Relaxed crystal structures

In8Ir(PF6)7F6 (P1), no spin, relaxed in r2SCAN:
{"group": "P1", "cell": {"a": 10.924, "b": 11.1, "c": 10.949, "alpha": 64.28, "beta": 62.92, "gamma": 61.07}, "sites": [["In", "1a", 0.2377, 0.7532, 0.7467], ["In", "1a", 0.7736, 0.2125, 0.2338], ["In", "1a", 0.2031, 0.1766, 0.8088], ["In", "1a", 0.8418, 0.7603, 0.1967], ["In", "1a", 0.2793, 0.7228, 0.247], ["In", "1a", 0.7583, 0.2474, 0.7207], ["In", "1a", 0.2818, 0.2503, 0.2179], ["In", "1a", 0.759, 0.7172, 0.7438], ["Ir", "1a", 0.0324, -0.0196, -0.0056], ["P", "1a", 0.0221, -0.0119, 0.486], ["P", "1a", 0.0342, 0.4659, -0.0453], ["P", "1a", 0.5114, -0.0007, -0.0363], ["P", "1a", 0.5166, 0.4864, -0.0165], ["P", "1a", 0.4987, 0.0176, 0.5131], ["P", "1a", 0.0821, 0.4392, 0.5044], ["P", "1a", 0.5328, 0.492, 0.4919], ["F", "1a", 0.0308, 0.4953, 0.3681], ["F", "1a", 0.139, 0.377, 0.6514], ["F", "1a", 0.0554, 0.5972, 0.4972], ["F", "1a", 0.1112, 0.2767, 0.5236], ["F", "1a", 0.0016, 0.9531, 0.3689], ["F", "1a", 0.0424, 0.0222, 0.6042], ["F", "1a", 0.0675, 0.1221, 0.3652], ["F", "1a", -0.0235, 0.8541, 0.6074], ["F", "1a", 0.0221, 0.3511, 0.1077], ["F", "1a", 1.0576, 0.5728, 0.7972], ["F", "1a", 0.1363, 0.5113, -0.0179], ["F", "1a", 0.9452, 0.4086, 0.9216], ["F", "1a", 0.0989, 0.1007, 0.031], ["F", "1a", 0.9778, 0.8646, 0.9439], ["F", "1a", 0.0765, 0.8006, 0.1495], ["F", "1a", 1.0033, 0.1655, 0.8321], ["F", "1a", 0.1923, 0.336, 0.8849], ["F", "1a", 0.8868, 0.5853, 0.0167], ["F", "1a", 0.249, 0.418, 0.4077], ["F", "1a", 0.9179, 0.4575, 0.6116], ["F", "1a", 0.1928, 0.8839, 0.449], ["F", "1a", 0.8516, 0.0928, 0.5233], ["F", "1a", 0.2366, 0.9567, 0.8513], ["F", "1a", 0.8292, 0.0161, 0.1334], ["F", "1a", 0.3554, 0.5673, 0.5391], ["F", "1a", 0.7109, 0.4136, 0.4484], ["F", "1a", 0.3648, -0.0039, 0.5121], ["F", "1a", 0.623, 1.0493, 0.5205], ["F", "1a", 0.3548, 0.5133, 0.1028], ["F", "1a", 0.6783, 0.4594, 0.8646], ["F", "1a", 0.3573, 0.0213, 0.0897], ["F", "1a", 0.6581, 0.9842, 0.8287], ["F", "1a", 0.4142, 0.092, 0.8439], ["F", "1a", 0.6024, 0.9142, 0.0735], ["F", "1a", 0.4641, 0.6529, 0.8947], ["F", "1a", 0.5695, 0.319, 0.073], ["F", "1a", 0.5084, 0.8555, 0.9652], ["F", "1a", 0.5071, 0.1501, -0.0469], ["F", "1a", 0.4621, 0.4467, 0.8967], ["F", "1a", 0.5717, 0.5249, 0.0713], ["F", "1a", 0.4996, 0.8968, 0.6626], ["F", "1a", 0.4906, 0.1472, 0.3692], ["F", "1a", 0.5184, 0.3561, 0.633], ["F", "1a", 0.5482, 0.6251, 0.3531], ["F", "1a", 0.5404, 0.5687, 0.5837], ["F", "1a", 0.5261, 0.4129, 0.4025], ["F", "1a", 0.37, 0.1424, 0.6064], ["F", "1a", 0.6178, 0.9038, 0.4258]]}
